Relaxed structures from a DFT study of the bcc Mo(110) / CsCl-type RuAl(110) junction

They can include metastable forms and reference structures, such as a clean host or a free molecule. Learned potentials proposed many of the starting structures, and made any amorphous part.

The stack (10 Al, 20 Mo and 10 Ru atoms), relaxed in r2SCAN under constraints:
40
Lattice="5.312 0 0 -1.7707 5.0082 0 0 0 33" pbc="T T F"
Mo 0.885 1.252 6.5
Mo 3.541 1.252 6.5
Mo 0 3.756 6.5
Mo 2.656 3.756 6.5
Mo 0 0 8.781
Mo 2.656 0 8.781
Mo -0.885 2.504 8.781
Mo 1.771 2.504 8.781
Mo 0.886 1.252 11.04
Mo 2.656 3.756 11.04
Mo 3.542 1.252 11.083
Mo 0 3.756 11.083
Mo 2.656 0 13.318
Mo -0.885 2.504 13.318
Mo 0 0 13.365
Mo 1.771 2.504 13.365
Mo 0.886 1.252 15.564
Mo 2.657 3.756 15.564
Mo 3.542 1.252 15.676
Mo 0.001 3.756 15.676
Ru 2.657 0 17.76
Ru -0.885 2.504 17.76
Al 0.001 0 17.881
Al 1.771 2.504 17.881
Ru 0.886 1.252 19.896
Al 3.542 1.252 19.947
Al 0.001 3.756 19.947
Ru 2.657 3.756 19.896
Al 0.001 0 21.977
Ru 2.657 0 21.999
Ru -0.885 2.504 21.999
Al 1.771 2.504 21.977
Ru 0.886 1.252 24.045
Al 3.542 1.252 24.045
Al 0.001 3.756 24.045
Ru 2.657 3.756 24.045
Al 0.001 0 26.113
Ru 2.657 0 26.113
Ru -0.885 2.504 26.113
Al 1.771 2.504 26.113

One of the parted halves (20 Mo atoms), relaxed in r2SCAN with the first 8 atoms held:
20
Lattice="5.312 0 0 -1.7707 5.0082 0 0 0 33" pbc="T T F"
Mo 0.885 1.252 6.5
Mo 3.541 1.252 6.5
Mo 0 3.756 6.5
Mo 2.656 3.756 6.5
Mo 0 0 8.781
Mo 2.656 0 8.781
Mo -0.885 2.504 8.781
Mo 1.771 2.504 8.781
Mo 0.887 1.253 11.06
Mo 3.542 1.253 11.059
Mo 0.001 3.757 11.059
Mo 2.657 3.757 11.06
Mo 0.002 0.003 13.34
Mo 2.658 0.003 13.34
Mo -0.883 2.507 13.34
Mo 1.773 2.507 13.34
Mo 0.889 1.256 15.546
Mo 3.545 1.256 15.546
Mo 0.004 3.759 15.546
Mo 2.659 3.761 15.546

One of the parted halves (10 Al and 10 Ru atoms), relaxed in r2SCAN with the first 8 atoms held:
20
Lattice="5.312 0 0 -1.7707 5.0082 0 0 0 33" pbc="T T F"
Ru 0.886 1.252 24.045
Al 3.542 1.252 24.045
Al 0.001 3.756 24.045
Ru 2.657 3.756 24.045
Al 0.001 0 26.113
Ru 2.657 0 26.113
Ru -0.885 2.504 26.113
Al 1.771 2.504 26.113
Ru -0.875 2.498 17.876
Al 1.78 2.495 17.918
Al -1.762 5.002 17.919
Ru 0.894 4.999 17.876
Al 3.549 1.245 19.911
Al 0.007 3.75 19.912
Ru 0.894 1.245 19.952
Ru 2.664 3.749 19.951
Ru -0.88 2.5 21.983
Al 1.776 2.5 21.998
Al -1.765 5.004 21.999
Ru 0.891 5.005 21.984

One of the parted halves (10 Al and 10 Ru atoms, net moment 2.7 μB), relaxed in r2SCAN with the first 8 atoms held:
20
Lattice="5.312 0 0 -1.7707 5.0082 0 0 0 33" pbc="T T F"
Ru 0.886 1.252 24.045
Al 3.542 1.252 24.045
Al 0.001 3.756 24.045
Ru 2.657 3.756 24.045
Al 0.001 0 26.113
Ru 2.657 0 26.113
Ru -0.885 2.504 26.113
Al 1.771 2.504 26.113
Ru -0.873 2.497 17.872
Al 1.783 2.495 17.904
Al -1.759 5.001 17.905
Ru 0.897 4.999 17.871
Ru 0.897 1.245 19.935
Al 3.552 1.245 19.92
Al 0.01 3.75 19.92
Ru 2.666 3.749 19.935
Ru -0.879 2.5 21.985
Al 1.777 2.5 21.991
Al -1.764 5.004 21.99
Ru 0.892 5.004 21.985
